Relaxed crystal structures

K2OsCl4F2 (I4/mmm), relaxed in r2SCAN+rVV10:
{"group": "I4/mmm", "cell": {"a": 6.91, "c": 8.468}, "sites": [["K", "4d", 0, 0.5, 0.25], ["Os", "2a", 0, 0, 0], ["Cl", "8h", 0.2409, 0.2409, 0], ["F", "4e", 0, 0, 0.2247]]}

K2OsBr6 (P21/c), relaxed in r2SCAN+rVV10:
{"group": "P2_1/n", "cell": {"a": 7.061, "b": 7.048, "c": 10.724, "beta": 90.92}, "sites": [["K", "4e", 0.9847, 0.4691, 0.2522], ["Os", "2a", 0, 0, 0], ["Br", "4e", 0.0294, -0.0083, 0.2334], ["Br", "4e", 0.1995, 0.2877, 0.9931], ["Br", "4e", 0.2891, 0.797, 0.9848]]}

KOsO3 (Fd-3m), relaxed in r2SCAN+rVV10:
{"group": "Fd-3m", "origin": 2, "cell": {"a": 10.328}, "sites": [["K", "16d", 0.5, 0.5, 0.5], ["Os", "16c", 0, 0, 0], ["O", "48f", 0.3155, 0.125, 0.125]]}

KOs2O5F (I41md), relaxed in r2SCAN+rVV10:
{"group": "I4_1md", "cell": {"a": 7.253, "c": 10.008}, "sites": [["K", "4a", 0, 0, 0.01], ["Os", "8b", 0, 0.2639, 0.6296], ["F", "4a", 0, 0, 0.7191], ["O", "4a", 0, 0, 0.2942], ["O", "16c", 0.1831, 0.1843, 0.506]]}

KOs2O5(OH) (Cc), relaxed in r2SCAN+rVV10:
{"group": "Cc", "cell": {"a": 10.049, "b": 10.32, "c": 7.224, "beta": 134.17}, "sites": [["K", "4a", 0.875, 0.9328, 0.81], ["Os", "4a", 0.3635, 0.0051, -0.0564], ["Os", "4a", 0.1022, 0.7438, 0.4194], ["O", "4a", 0.1475, 0.8705, 0.6886], ["O", "4a", 0.5632, 0.8741, 0.6788], ["O", "4a", 0.5428, 0.877, 0.0497], ["O", "4a", 0.3535, 0.0565, 0.6798], ["O", "4a", 0.3567, 0.6898, 0.6754], ["O", "4a", 0.1735, 0.876, 0.318], ["H", "4a", 0.1547, 0.8116, 0.7997]]}

KOsWO6 (Ima2), relaxed in r2SCAN+rVV10:
{"group": "Ima2", "cell": {"a": 7.143, "b": 10.026, "c": 7.451}, "sites": [["K", "4b", 0.25, 0.3489, 0.07], ["Os", "4a", 0, 0, -0.0276], ["W", "4b", 0.25, 0.761, 0.2544], ["O", "4b", 0.25, 0.0674, -0.0334], ["O", "4b", 0.25, 0.6774, -0.0213], ["O", "8c", 0.0639, 0.8722, 0.1559], ["O", "8c", 0.0601, 0.8693, 0.7872]]}

KOsO2F2 (C2221), relaxed in r2SCAN+rVV10:
{"group": "C222_1", "cell": {"a": 13.812, "b": 4.728, "c": 4.72}, "sites": [["K", "4b", 0, 0.2878, 0.25], ["Os", "4a", 0.2102, 0, 0], ["O", "8c", 0.2034, 0.2947, 0.2771], ["F", "8c", 0.0994, 0.1892, 0.7968]]}

KOsO2(OH)2 (C2221), relaxed in r2SCAN:
{"group": "C222_1", "cell": {"a": 14.843, "b": 4.791, "c": 4.699}, "sites": [["K", "4b", 0, 0.2757, 0.25], ["Os", "4a", 0.2068, 0, 0], ["O", "8c", 0.2059, 0.276, 0.3026], ["O", "8c", 0.1062, 0.1879, 0.7881], ["H", "8c", 0.1361, 0.2288, 0.6069]]}

KOsO2Cl2 (C2221), relaxed in r2SCAN:
{"group": "C222_1", "cell": {"a": 17.129, "b": 4.889, "c": 4.895}, "sites": [["K", "4b", 0, 0.2639, 0.25], ["Os", "4a", 0.218, 0, 0], ["O", "8c", 0.2181, 0.2805, 0.2781], ["Cl", "8c", 0.1087, 0.2267, 0.7688]]}

KOsO2(OH)2 (P21), relaxed in r2SCAN:
{"group": "P2_1", "cell": {"a": 4.937, "b": 4.821, "c": 7.284, "beta": 107.41}, "sites": [["K", "2a", 0.8698, 0.27, 0.5563], ["Os", "2a", 0.7134, -0.0669, 0.916], ["O", "2a", 0.9962, 0.2082, 0.9251], ["O", "2a", 0.429, 0.6395, 0.9023], ["O", "2a", 0.8062, 0.7567, 0.6911], ["O", "2a", 0.4429, 0.1604, 0.7051], ["H", "2a", 0.4492, 0.343, 0.7672], ["H", "2a", 0.6483, 0.7593, 0.5745]]}

KOsO2F2 (I4/mcm), relaxed in r2SCAN+rVV10:
{"group": "I4/mcm", "cell": {"a": 5.192, "c": 12.898}, "sites": [["K", "4b", 0, 0.5, 0.25], ["Os", "4c", 0, 0, 0], ["O", "8h", 0.2112, 0.7112, 0], ["F", "8f", 0, 0, 0.1545]]}
